Relaxed point defects in BeCdS2 (P41212)

Each is one defect in a periodic cell, named by the atoms that it adds and removes. Nearby atoms may have rearranged, and its site needn't be the most stable one. Unless it was free, the lattice is the bulk crystal's, which may come from another functional.

P in place of one S atom (Be16Cd16PS31, charge +1), loosely relaxed in r2SCAN+rVV10:
64
Lattice="6.3681 6.3681 -7.7272 6.3681 -6.3681 -7.7272 -6.3681 6.3681 -7.7272" pbc="T T T"
S 7.326 4.819 -19.578
Be 5.229 5.234 -19.341
S 5.177 7.37 -19.071
S 4.556 4.184 -17.664
Be 4.398 2.054 -17.433
Cd 2.006 4.29 -17.381
Cd 8.358 4.33 -17.343
S 2.261 8.117 -17.191
S 2.284 1.759 -17.097
S 8.621 1.781 -17.145
S 5.479 1.444 -15.758
Be 7.593 1.153 -15.455
Cd 5.191 5.179 -15.483
Be 1.199 1.152 -15.419
Be 1.766 7.357 -15.4
S 1.304 5.383 -15.208
S 8.273 2.198 -13.776
S 1.71 8.555 -13.807
Cd 4.352 2.118 -13.669
S 1.786 2.176 -13.692
Be 2.037 10.697 -13.561
Be 1.992 4.307 -13.466
S 10.48 -1.76 -13.288
S 4.141 -1.706 -13.329
S 4.104 4.651 -13.304
S 7.317 -1.392 -11.801
S 0.996 4.927 -11.756
S 7.341 4.926 -11.83
Cd 7.615 1.118 -11.663
Be 5.207 -1.125 -11.625
Be -1.125 5.233 -11.595
Be 5.22 5.273 -11.647
Cd 1.225 7.476 -11.581
Cd 1.469 0.936 -11.507
S 5.037 1.054 -11.507
S -1.357 7.372 -11.414
S 4.947 7.366 -11.362
S 4.553 -2.185 -9.96
Be 4.574 2.273 -9.984
S -1.785 4.174 -9.92
S 4.673 4.284 -9.913
Be 4.352 -4.321 -9.667
Be -1.969 2.044 -9.716
Cd 2.079 4.19 -9.599
Cd -4.326 4.354 -9.649
P 2.227 1.678 -9.177
S 4.184 1.296 -8.271
S 5.455 -4.883 -7.98
S -1.062 1.389 -7.953
Cd 5.137 -1.152 -7.788
Cd -1.119 5.254 -7.772
Cd 5.186 5.322 -7.681
Be 0.992 1.099 -7.555
S -4.988 5.389 -7.49
S 1.425 5.402 -7.493
S 1.346 -1.016 -7.423
S 1.557 2.245 -5.906
Cd 4.479 -4.281 -5.752
Be 2.052 -2.053 -5.774
Cd -1.985 2.141 -5.759
Be 1.965 4.364 -5.781
Cd 4.115 2.057 -5.745
S 4.181 -1.724 -5.568
Cd 1.146 1.1 -3.74

P in place of one S atom (Be16Cd16PS31, charge +3), loosely relaxed in r2SCAN+rVV10:
64
Lattice="6.3681 6.3681 -7.7272 6.3681 -6.3681 -7.7272 -6.3681 6.3681 -7.7272" pbc="T T T"
S 7.33 4.892 -19.662
Be 5.233 5.234 -19.334
S 5.153 7.364 -19.026
Cd 8.46 3.96 -17.694
S 4.638 4.178 -17.648
Be 10.771 1.934 -17.365
Be 4.375 2.059 -17.392
Cd 2.089 4.375 -17.418
S 8.649 1.487 -17.204
S 2.198 8.196 -17.23
S 2.263 1.851 -17.046
S 5.457 1.415 -15.745
Be 7.539 1.135 -15.452
Cd 5.263 5.285 -15.521
Be 1.199 1.18 -15.379
Be 1.741 7.4 -15.443
S 1.397 5.409 -15.224
S 1.612 8.618 -13.866
S 8.231 2.289 -13.846
Cd 4.334 2.076 -13.652
S 1.782 2.181 -13.627
Be 2.054 4.308 -13.501
S 4.186 4.621 -13.363
Cd 4.222 8.468 -13.359
S 4.149 -1.747 -13.306
S 10.512 -1.743 -13.292
S 7.384 4.994 -11.936
S 7.348 -1.232 -11.773
S 0.997 4.911 -11.816
Cd 7.497 1.271 -11.705
Be 5.262 5.175 -11.681
Cd 1.077 7.497 -11.706
Be 5.229 -1.18 -11.613
Be -1.128 5.225 -11.604
Cd 1.411 0.994 -11.426
S 4.87 0.977 -11.438
S -1.437 7.341 -11.372
S 4.934 7.251 -11.338
S 4.635 -2.311 -9.963
Be 4.623 2.128 -9.866
S 4.656 4.135 -9.908
S -1.742 4.169 -9.933
Be -2.036 2.081 -9.731
Cd -4.26 4.438 -9.737
Cd 2.262 4.952 -9.702
P 2.073 0.806 -8.76
S 4.099 1.143 -8.139
S 5.443 -4.942 -7.926
S 1.579 -1.09 -7.85
S -1.173 1.487 -7.878
Cd 5.286 -1.287 -7.807
Cd -1.189 5.244 -7.764
Cd 5.287 5.253 -7.681
S -4.916 5.427 -7.556
Be 0.758 1.774 -7.447
S 1.365 5.372 -7.438
Be -4.32 4.371 -5.894
Be 2.175 -2.011 -5.804
S 1.541 2.39 -5.757
Cd 4.439 -4.32 -5.72
Cd 4.117 2.083 -5.69
Be 2.017 4.466 -5.696
S 4.234 -1.735 -5.605
Cd 1.095 1.141 -3.634

P in place of one S atom (Be16Cd16PS31, atomic moments summing to 0.5 μB), relaxed in r2SCAN+rVV10:
64
Lattice="6.3681 6.3681 -7.7272 6.3681 -6.3681 -7.7272 -6.3681 6.3681 -7.7272" pbc="T T T"
S 7.356 5.017 -19.573
Be 5.231 5.216 -19.331
S 4.928 7.326 -19.09
S 4.619 4.139 -17.639
Be 4.336 2.018 -17.387
Be 10.693 2.025 -17.39
Cd 2.059 4.35 -17.41
Be 4.333 8.385 -17.392
S 8.564 1.793 -17.153
S 2.21 1.788 -17.143
S 2.216 8.16 -17.146
S 5.388 1.394 -15.691
Be 1.143 1.167 -15.46
Be 7.514 1.152 -15.466
Cd 5.204 5.201 -15.461
Be 1.178 7.535 -15.447
S 1.441 5.41 -15.235
S 1.743 2.224 -13.771
S 8.147 2.21 -13.775
S 1.774 8.612 -13.759
Be 2.036 4.336 -13.55
Cd 4.293 1.991 -13.516
Be 8.401 4.334 -13.536
Cd 4.321 8.403 -13.507
S 4.169 -1.767 -13.286
S 4.159 4.563 -13.283
S 0.971 4.996 -11.871
S 7.357 -1.397 -11.849
S 7.341 4.958 -11.839
Be 5.233 -1.155 -11.595
Cd 7.542 1.161 -11.598
Be -1.158 5.212 -11.606
Be 5.217 5.202 -11.606
Cd 1.121 7.567 -11.594
Cd 1.124 1.257 -11.543
S 4.99 0.962 -11.352
S -1.428 7.33 -11.358
S 4.94 7.322 -11.349
S 4.604 -2.219 -9.904
S -1.754 4.142 -9.914
S 4.603 4.142 -9.9
Cd 2.039 -2.008 -9.68
Cd -4.315 4.351 -9.669
Cd 2.075 4.401 -9.739
Be 4.387 2.01 -9.643
P 2.266 1.709 -9.38
S 5.384 -4.969 -7.98
S -1.003 1.401 -7.953
S 5.438 1.409 -7.95
Cd 5.248 -1.152 -7.74
Be 1.11 1.161 -7.685
Cd -1.14 5.198 -7.738
Cd 5.228 5.206 -7.724
S 1.399 -0.972 -7.495
S -4.948 5.411 -7.502
S 1.426 5.374 -7.526
S 1.754 2.217 -6.003
Cd 4.338 -4.338 -5.807
Cd 4.314 2.013 -5.812
Be 2.041 4.335 -5.809
Be -4.327 4.368 -5.8
S 4.159 -1.773 -5.576
S 4.165 4.578 -5.562
Cd 1.13 1.155 -3.841

P in place of one S atom (Be16Cd16PS31, charge +2, atomic moments summing to 0.5 μB), loosely relaxed in r2SCAN+rVV10:
64
Lattice="6.3681 6.3681 -7.7272 6.3681 -6.3681 -7.7272 -6.3681 6.3681 -7.7272" pbc="T T T"
S 7.361 4.905 -19.56
Be 5.245 5.248 -19.336
S 5.173 7.384 -19.057
S 4.577 4.175 -17.676
Be 4.403 2.046 -17.426
Cd 2.027 4.29 -17.391
Cd 8.348 4.289 -17.339
S 2.256 8.13 -17.193
S 2.29 1.762 -17.095
S 8.623 1.754 -17.147
S 5.489 1.425 -15.763
Be 7.59 1.134 -15.464
Cd 5.16 5.209 -15.508
Be 1.195 1.151 -15.432
Be 1.756 7.386 -15.398
S 1.327 5.403 -15.223
S 8.266 2.189 -13.785
S 1.669 8.583 -13.802
Cd 4.372 2.138 -13.688
S 1.806 2.205 -13.731
Be 2.009 4.323 -13.5
Be 8.403 4.307 -13.509
S 10.498 -1.756 -13.291
S 4.138 -1.721 -13.32
S 4.109 4.661 -13.317
S 7.321 -1.397 -11.804
S 0.976 4.917 -11.799
S 7.32 4.908 -11.827
Cd 7.633 1.104 -11.668
Be 5.212 5.264 -11.658
Be 5.213 -1.141 -11.628
Cd 1.428 1.04 -11.56
Be -1.148 5.228 -11.594
Cd 1.215 7.484 -11.589
S 5.028 1.029 -11.532
S -1.347 7.354 -11.394
S 4.933 7.35 -11.352
S 4.546 -2.183 -9.951
Be 4.68 2.229 -10.005
S -1.778 4.176 -9.917
S 4.63 4.232 -9.927
Be 4.353 -4.325 -9.659
Be -1.975 2.06 -9.706
Cd -4.311 4.364 -9.656
Cd 2.087 4.354 -9.665
P 2.253 1.6 -9.095
S 4.178 1.301 -8.279
S 5.449 -4.893 -7.975
S -1.068 1.417 -7.933
Cd 5.188 -1.254 -7.757
Cd -1.152 5.253 -7.761
Cd 5.201 5.308 -7.695
Be 0.956 1.11 -7.472
S -4.985 5.393 -7.495
S 1.412 5.351 -7.494
S 1.332 -0.999 -7.439
S 1.589 2.232 -5.871
Cd 4.459 -4.291 -5.75
Be -4.33 4.349 -5.825
Be 1.983 4.347 -5.766
Cd -2.028 2.128 -5.738
Cd 4.137 2.062 -5.696
S 4.156 -1.722 -5.566
Cd 1.125 1.083 -3.71

P in place of one S atom (Be40Cd40PS79, charge -1), relaxed in r2SCAN+rVV10:
160
Lattice="0 0 -15.4545 6.3681 12.7362 -7.7272 12.7362 -6.3681 -7.7272" pbc="T T T"
S 16.877 4.578 -28.749
Be 17.94 5.203 -27.059
Cd 13.906 7.525 -27.051
S 17.312 4.146 -25.363
Cd 14.771 -2.03 -25.117
Cd 14.764 4.343 -25.116
Be 10.708 8.399 -25.117
S 14.941 1.78 -24.876
S 14.934 8.161 -24.87
S 11.767 1.406 -23.424
S 11.762 7.773 -23.424
Cd 11.588 -1.16 -23.178
Be 13.889 1.156 -23.182
Cd 11.578 5.213 -23.187
Cd 17.933 5.19 -23.183
Be 13.885 7.527 -23.183
S 14.146 -0.965 -22.945
S 14.141 5.402 -22.941
S 7.779 11.772 -22.94
S 8.17 2.22 -21.481
S 14.502 2.222 -21.49
S 8.152 8.568 -21.504
S 14.5 8.59 -21.494
Be 8.403 4.347 -21.252
Cd 10.705 8.4 -21.251
Be 8.384 10.696 -21.25
Cd 10.717 -4.337 -21.246
Be 14.751 -2.031 -21.242
Cd 10.725 2.033 -21.245
Be 14.761 4.343 -21.247
S 10.527 -1.777 -21.007
S 10.53 4.598 -21.009
S 16.88 4.585 -20.998
S 7.339 -1.401 -19.558
S 13.721 -1.375 -19.553
S 7.346 4.992 -19.567
S 13.702 4.978 -19.558
S 7.298 11.276 -19.586
Be 11.608 -1.157 -19.322
Cd 13.908 1.148 -19.307
Cd 7.506 1.164 -19.322
Be 5.215 5.213 -19.327
Be 11.579 5.225 -19.315
Be 17.946 5.211 -19.313
Cd 13.877 7.541 -19.318
Cd 7.514 7.572 -19.3
S 11.283 -5.424 -19.087
S 4.949 0.975 -19.093
S 11.329 0.973 -19.074
S 4.951 7.337 -19.083
S 11.316 7.349 -19.069
S 4.595 -2.212 -17.625
S 10.967 -2.225 -17.633
S 4.599 4.154 -17.63
S 10.953 4.156 -17.63
S 17.324 4.159 -17.62
Be 10.702 -4.358 -17.39
Cd 14.677 -2.288 -17.377
Cd 8.416 -2.011 -17.389
Be 4.338 2.027 -17.388
Be 10.698 2.029 -17.388
Cd 8.39 4.35 -17.4
Cd 14.765 4.358 -17.388
Be 4.331 8.396 -17.391
Be 10.681 8.43 -17.387
Cd 8.427 10.874 -17.394
S 8.569 1.789 -17.152
S 2.213 1.778 -17.143
S 14.946 1.809 -17.141
S 8.562 8.232 -17.141
S 14.941 8.154 -17.147
S 11.729 -4.989 -15.688
S 5.386 1.414 -15.685
S 11.765 1.395 -15.706
S 5.39 7.773 -15.698
S 11.754 7.784 -15.705
Cd 11.641 -1.183 -15.46
Be 13.894 1.142 -15.463
Be 1.15 1.167 -15.451
Be 7.513 1.165 -15.458
Cd 11.575 5.224 -15.462
Be 7.522 7.544 -15.469
Be 13.879 7.536 -15.457
Cd 5.212 -1.147 -15.448
Cd 5.215 5.207 -15.449
Cd 17.958 5.212 -15.449
S 7.775 -0.961 -15.216
S 14.181 -0.964 -15.24
S 7.782 5.415 -15.227
S 14.133 5.412 -15.214
S 7.728 11.72 -15.15
S 1.732 2.214 -13.757
S 8.167 2.226 -13.783
S 14.503 2.219 -13.772
S 8.15 8.561 -13.751
S 14.51 8.59 -13.769
Cd 10.697 -4.347 -13.524
Be 8.41 -2.025 -13.53
Be 14.76 -2.022 -13.536
Cd 4.28 2.013 -13.507
Cd 10.719 2.029 -13.537
Be 14.758 4.34 -13.53
Be 8.408 4.351 -13.537
Cd 4.329 8.397 -13.525
Cd 10.711 8.403 -13.526
Be 8.386 10.679 -13.497
S 4.15 -1.776 -13.277
S 10.535 -1.779 -13.294
S 4.149 4.588 -13.286
S 10.532 4.595 -13.285
S 7.36 -1.411 -11.837
S 13.709 -1.396 -11.832
S 7.346 4.959 -11.849
S 13.705 4.963 -11.834
S 7.335 11.322 -11.809
Be 11.585 -1.153 -11.597
Be 5.232 -1.132 -11.597
Cd 7.56 1.167 -11.605
Cd 13.893 1.158 -11.599
Be 5.212 5.21 -11.587
Be 11.584 5.22 -11.591
Cd 7.516 7.514 -11.58
Cd 1.156 1.157 -11.527
S 5.037 0.985 -11.371
S 11.327 0.975 -11.357
S 4.956 7.343 -11.351
S 11.338 7.345 -11.353
S 11.314 -5.402 -11.349
S 4.604 -2.188 -9.9
S 10.963 -2.213 -9.901
S 4.607 4.16 -9.921
S 10.95 4.161 -9.904
Be 10.699 -4.339 -9.661
Cd 8.401 -2.016 -9.656
Be 4.335 2.017 -9.666
Be 10.713 2.034 -9.661
Cd 8.369 4.324 -9.663
Be 4.334 8.399 -9.657
Cd 8.401 10.705 -9.648
P 2.257 1.629 -9.401
S 8.603 1.771 -9.415
S 8.585 8.142 -9.419
S 11.756 -4.963 -7.973
S 5.451 1.432 -7.965
S 5.4 7.772 -7.971
Cd 5.184 5.202 -7.75
Cd 5.201 -1.105 -7.729
Be 1.134 1.13 -7.718
Be 7.545 1.16 -7.716
Be 7.523 7.509 -7.732
S 7.782 -0.968 -7.481
S 7.769 5.39 -7.49
S 1.742 2.218 -6.015
Be 8.403 -2.025 -5.794
Cd 4.298 2.019 -5.832
Cd 4.332 8.388 -5.806
S 4.151 -1.776 -5.559
S 4.156 4.589 -5.559
Be 5.21 -1.151 -3.867
Cd 1.145 1.156 -3.853
